Relaxed surfaces of Ge3Sb2Zn (Pmma)

Miller indices refer to the conventional cell with roughly a = 4.2 Å, b = 4.2 Å, c = 17.9 Å. A slab's termination, or an adsorbate's site, needn't be the most stable one. Unless it was free, the lattice is the bulk crystal's, which may come from another functional.

A (001) slab (12 Ge, 8 Sb and 4 Zn atoms), relaxed in r2SCAN+rVV10 with the first 14 atoms held:
24
Lattice="5.9314 0 0 0.0128 5.9314 0 0 0 32.1646" pbc="T T F"
Ge 3.712 2.224 11.612
Ge 0.753 5.19 11.612
Sb 2.226 0.741 13.225
Sb 5.198 3.707 13.225
Zn 0.746 2.224 14.732
Zn 3.718 5.19 14.732
Sb 5.192 0.741 16.221
Sb 2.232 3.707 16.221
Ge 3.712 2.224 17.84
Ge 0.753 5.19 17.84
Ge 2.226 0.741 19.195
Ge 5.198 3.707 19.195
Ge 0.746 2.224 20.561
Ge 3.718 5.19 20.561
Zn 5.198 3.707 8.315
Sb 1.011 1.959 8.581
Sb 3.454 5.455 8.581
Ge 5.192 0.741 10.243
Ge 2.232 3.707 10.243
Ge 5.192 0.741 21.931
Ge 2.232 3.707 21.931
Sb 3.974 2.486 23.594
Sb 0.49 4.928 23.594
Zn 2.226 0.741 23.842

A (001) slab (6 Ge, 4 Sb and 2 Zn atoms), relaxed in r2SCAN+rVV10 with the first 6 atoms held:
12
Lattice="4.1896 0 0 0 4.1987 0 0 0 30.6577" pbc="T T F"
Sb 3.142 2.099 11.718
Zn 1.047 2.099 13.225
Sb 1.047 0 14.715
Ge 3.142 0 16.333
Ge 3.142 2.099 17.688
Ge 1.047 2.099 19.054
Sb 1.047 2.099 7.101
Ge 1.047 0 8.723
Ge 3.142 0 10.103
Ge 1.047 0 20.413
Sb 3.142 0 22.076
Zn 3.142 2.099 23.504
